Relaxed surfaces of GaAl3As4 (P-43m)

Miller indices refer to the conventional cell with roughly a = 5.7 Å. A slab's termination, or an adsorbate's site, needn't be the most stable one. Unless it was free, the lattice is the bulk crystal's, which may come from another functional.

A (100) slab with N added as an adsorbate (6 Al, 8 As, 2 Ga and 1 N atoms), relaxed in RPBE with the first 11 atoms held:
17
Lattice="5.7798 0 0 0 5.7798 0 0 0 25.4995" pbc="T T F"
As 4.518 1.655 7.036
As 1.261 4.124 7.036
Al 2.89 0 7.18
Ga 0 0 8.581
Al 2.89 2.89 8.576
As 1.469 1.44 10.06
As 4.311 4.339 10.06
Al 2.89 0 11.521
Al 0 2.89 11.478
As 4.339 1.469 12.939
As 1.44 4.311 12.939
Al 2.885 2.983 14.409
Ga 0.087 5.758 14.402
As 1.596 1.394 15.958
As 4.197 4.553 15.981
N 3.352 0.547 16.476
Al 4.693 1.863 16.549

A (100) slab (6 Al, 8 As and 2 Ga atoms), relaxed in RPBE with the first 11 atoms held:
16
Lattice="5.7798 0 0 0 5.7798 0 0 0 25.4995" pbc="T T F"
As 4.518 1.655 7.036
As 1.261 4.124 7.036
Al 2.89 0 7.18
Ga 0 0 8.581
Al 2.89 2.89 8.576
As 1.469 1.44 10.06
As 4.311 4.339 10.06
Al 2.89 0 11.521
Al 0 2.89 11.478
As 4.339 1.469 12.939
As 1.44 4.311 12.939
Ga 5.778 -0.001 14.418
Al 2.889 2.889 14.428
Al 5.777 2.891 15.811
As 1.651 1.261 15.965
As 4.123 4.519 15.964
